Relaxed point defects in W6Zn20TeON24 (P3)

Each is one defect in a periodic cell, named by the atoms that it adds and removes. Nearby atoms may have rearranged, and its site needn't be the most stable one. Unless it was free, the lattice is the bulk crystal's, which may come from another functional.

One Zn vacancy (N48O2Te2W12Zn39), relaxed in r2SCAN:
103
Lattice="0 0 10.6958 11.884 0 0 -17.826 10.2919 10.6958" pbc="T T T"
N 3.683 1.076 1.908
N 6.955 0.209 2.094
N 0.514 1.958 2.056
Zn 1.814 0.491 2.663
Zn -1.301 1.289 2.688
Zn 7.538 2.024 2.744
N 0.897 3.713 4.543
N 1.894 0.475 4.721
N -1.378 1.336 4.737
N 3.939 2.694 4.744
N -2.33 4.313 4.718
N 7.559 1.981 4.778
Zn 5.907 3.144 4.937
Zn 2.71 4.204 5.349
Zn -0.494 5.008 5.347
Zn 6.861 0.17 5.375
W 3.595 0.965 5.361
Zn 0.494 1.826 5.355
W -2.657 2.57 5.367
N -6.864 6.616 7.071
N 3.583 0.963 7.226
N -2.638 2.594 7.23
N -3.533 5.974 7.335
N 6.949 0.034 7.412
N 0.496 1.938 7.416
Te 5.951 3.412 7.424
N 2.505 4.229 7.379
N -0.42 4.948 7.393
Zn 1.768 0.465 8.049
Zn -1.303 1.25 8.036
W 0.831 3.701 8.025
Zn -2.318 4.481 8.015
Zn -8.671 6.04 7.967
Zn -0.009 6.848 8.023
Zn 3.651 2.762 8.143
Zn -5.359 5.734 8.132
Zn 7.66 1.76 8.174
N -3.16 7.657 9.849
N 0.89 3.734 9.885
N -9.627 9.217 9.887
N -8.607 6.097 9.991
N -6.432 8.421 10.002
N 1.944 0.558 10.105
N -1.42 1.393 10.081
N -2.342 4.371 10.066
O -0.025 6.868 10.061
N 7.47 2.109 10.2
N 4.024 2.801 10.167
Zn -5.935 3.477 10.169
N -5.565 5.464 10.151
W -6.933 6.708 10.635
Zn 6.847 0.239 10.749
W 3.649 1.054 10.741
Zn 0.478 1.86 10.707
W -2.684 2.64 10.723
Zn 2.705 4.287 10.7
Zn -0.502 5.038 10.702
Zn -3.643 5.828 10.728
Zn -10.077 7.364 10.68
Zn -13.245 8.207 10.719
Zn -4.573 8.954 10.683
Zn -7.782 9.78 10.703
N -7.08 6.791 12.427
N -2.618 2.657 12.574
N 2.559 4.254 12.736
N -0.348 4.965 12.742
N -3.307 6.033 12.675
N -10.088 7.54 12.715
N -4.49 8.888 12.714
N -13.305 8.236 12.758
N -7.892 9.757 12.755
Te -5.701 4.343 13.212
Zn -8.749 6.11 13.315
Zn -6.376 8.446 13.311
Zn 3.921 2.919 13.411
W 0.883 3.708 13.372
Zn -2.246 4.509 13.382
Zn -11.912 6.89 13.354
W -3.137 7.693 13.36
W -9.597 9.23 13.365
Zn -12.766 10.061 13.406
N -5.613 5.223 15.207
N -3.17 7.578 15.242
N -9.608 9.172 15.226
N -8.591 6.077 15.377
O -0.01 6.837 15.405
N -6.44 8.277 15.352
N -12.873 10.098 15.454
Zn -3.671 5.738 15.949
W -6.87 6.539 15.91
Zn -10.082 7.348 16.037
Zn -13.255 8.157 16.04
Zn -4.575 8.887 16.007
Zn -7.765 9.714 16.015
N -10.041 7.441 18.077
N -13.321 8.159 18.086
N -4.5 8.872 18.067
N -7.883 9.709 18.072
W -3.151 7.69 18.686
Zn -6.401 8.473 18.659
W -9.574 9.143 18.72
Zn -12.796 10.028 18.741
N -12.865 10.154 20.791
